Relaxed surfaces of RbTiO2 (R-3m)

Miller indices refer to the conventional cell with roughly a = 3.1 Å, c = 18.7 Å. A slab's termination, or an adsorbate's site, needn't be the most stable one. Unless it was free, the lattice is the bulk crystal's, which may come from another functional.

A (0001) slab (8 O, 4 Rb and 4 Ti atoms), relaxed in RPBE with the first 11 atoms held:
16
Lattice="3.1706 0 0 0 5.4916 0 0 0 28.9013" pbc="T T F"
Rb 0 0.009 6.733
O 1.585 4.605 8.911
O 0 1.795 8.973
Ti 1.585 0.915 9.95
Ti 0 3.661 9.95
O 0 0 11.036
O 1.585 2.746 11.036
Rb 0 1.831 13.201
Rb 1.585 4.576 13.201
O 1.585 0.915 15.365
O 0 3.661 15.365
Ti 0 5.477 16.426
Ti 1.585 2.766 16.49
O 1.585 4.596 17.437
O 0 1.802 17.495
Rb 1.585 0.871 19.666

A (0001) slab with O added as an adsorbate (17 O, 8 Rb and 8 Ti atoms), relaxed in RPBE with the first 22 atoms held:
33
Lattice="3.1706 5.4916 0 -3.1706 5.4916 0 0 0 28.9013" pbc="T T F"
Rb 0 0.009 6.733
Rb 0 5.501 6.733
O -1.585 4.605 8.911
O 1.585 4.605 8.911
O 0 1.795 8.973
O 0 7.286 8.973
Ti 0 3.661 9.95
Ti -1.585 6.407 9.95
Ti 1.585 6.407 9.95
Ti 0 9.153 9.95
O 0 0 11.036
O -1.585 2.746 11.036
O 1.585 2.746 11.036
O 0 5.492 11.036
Rb 0 1.831 13.201
Rb -1.585 4.576 13.201
Rb 1.585 4.576 13.201
Rb 0 7.322 13.201
O 0 3.661 15.365
O -1.585 6.407 15.365
O 1.585 6.407 15.365
O 0 9.153 15.365
Ti -1.599 2.832 16.402
Ti 0.022 0.129 16.515
Ti 1.576 2.895 16.538
Ti -0.061 5.612 16.5
O 0.023 1.842 17.389
O -1.586 4.576 17.377
O 1.6 4.582 17.393
O -0.012 7.334 17.387
Rb 1.425 8.245 20.088
O 0.589 8.047 22.457
Rb -1.251 6.51 23.26

A (0001) slab with CO added as an adsorbate (1 C, 17 O, 8 Rb and 8 Ti atoms), relaxed in RPBE with the first 22 atoms held:
34
Lattice="3.1706 5.4916 0 -3.1706 5.4916 0 0 0 28.9013" pbc="T T F"
Rb 0 0.009 6.733
Rb 0 5.501 6.733
O -1.585 4.605 8.911
O 1.585 4.605 8.911
O 0 1.795 8.973
O 0 7.286 8.973
Ti 0 3.661 9.95
Ti -1.585 6.407 9.95
Ti 1.585 6.407 9.95
Ti 0 9.153 9.95
O 0 0 11.036
O -1.585 2.746 11.036
O 1.585 2.746 11.036
O 0 5.492 11.036
Rb 0 1.831 13.201
Rb -1.585 4.576 13.201
Rb 1.585 4.576 13.201
Rb 0 7.322 13.201
O 0 3.661 15.365
O -1.585 6.407 15.365
O 1.585 6.407 15.365
O 0 9.153 15.365
Ti 1.593 2.76 16.4
Ti -1.583 2.752 16.481
Ti -3.159 5.49 16.482
Ti -0.006 5.49 16.471
O -1.588 4.572 17.408
O -0.014 1.826 17.479
O 1.584 4.573 17.483
O 0.004 7.322 17.477
Rb 1.568 6.394 19.691
Rb -1.6 8.16 19.77
C -1.606 5.085 20.861
O -1.604 3.896 20.985

A (0001) slab with CO added as an adsorbate (1 C, 17 O, 8 Rb and 8 Ti atoms), relaxed in RPBE with the first 22 atoms held:
34
Lattice="3.1706 5.4916 0 -3.1706 5.4916 0 0 0 28.9013" pbc="T T F"
Rb 0 0.009 6.733
Rb 0 5.501 6.733
O -1.585 4.605 8.911
O 1.585 4.605 8.911
O 0 1.795 8.973
O 0 7.286 8.973
Ti 0 3.661 9.95
Ti -1.585 6.407 9.95
Ti 1.585 6.407 9.95
Ti 0 9.153 9.95
O 0 0 11.036
O -1.585 2.746 11.036
O 1.585 2.746 11.036
O 0 5.492 11.036
Rb 0 1.831 13.201
Rb -1.585 4.576 13.201
Rb 1.585 4.576 13.201
Rb 0 7.322 13.201
O 0 3.661 15.365
O -1.585 6.407 15.365
O 1.585 6.407 15.365
O 0 9.153 15.365
Ti 1.585 2.746 16.399
Ti -1.586 2.759 16.479
Ti -3.166 5.491 16.473
Ti -0.005 5.49 16.474
O -1.585 4.578 17.406
O -0.006 1.822 17.479
O 1.586 4.584 17.482
O 0.008 7.314 17.478
Rb 1.589 6.437 19.693
Rb -1.58 8.225 19.781
C -1.575 4.036 20.902
O -1.57 5.229 20.974

A (0001) slab (16 O, 8 Rb and 8 Ti atoms), relaxed in RPBE with the first 22 atoms held:
32
Lattice="3.1706 5.4916 0 -3.1706 5.4916 0 0 0 28.9013" pbc="T T F"
Rb 0 0.009 6.733
Rb 0 5.501 6.733
O -1.585 4.605 8.911
O 1.585 4.605 8.911
O 0 1.795 8.973
O 0 7.286 8.973
Ti 0 3.661 9.95
Ti -1.585 6.407 9.95
Ti 1.585 6.407 9.95
Ti 0 9.153 9.95
O 0 0 11.036
O -1.585 2.746 11.036
O 1.585 2.746 11.036
O 0 5.492 11.036
Rb 0 1.831 13.201
Rb -1.585 4.576 13.201
Rb 1.585 4.576 13.201
Rb 0 7.322 13.201
O 0 3.661 15.365
O -1.585 6.407 15.365
O 1.585 6.407 15.365
O 0 9.153 15.365
Ti 1.585 2.746 16.406
Ti -1.585 2.755 16.475
Ti -3.163 5.487 16.474
Ti -0.007 5.487 16.474
O -1.586 4.576 17.413
O -0.006 1.827 17.476
O 1.585 4.583 17.476
O 0.006 7.318 17.476
Rb 1.585 6.404 19.704
Rb 1.585 2.744 19.811
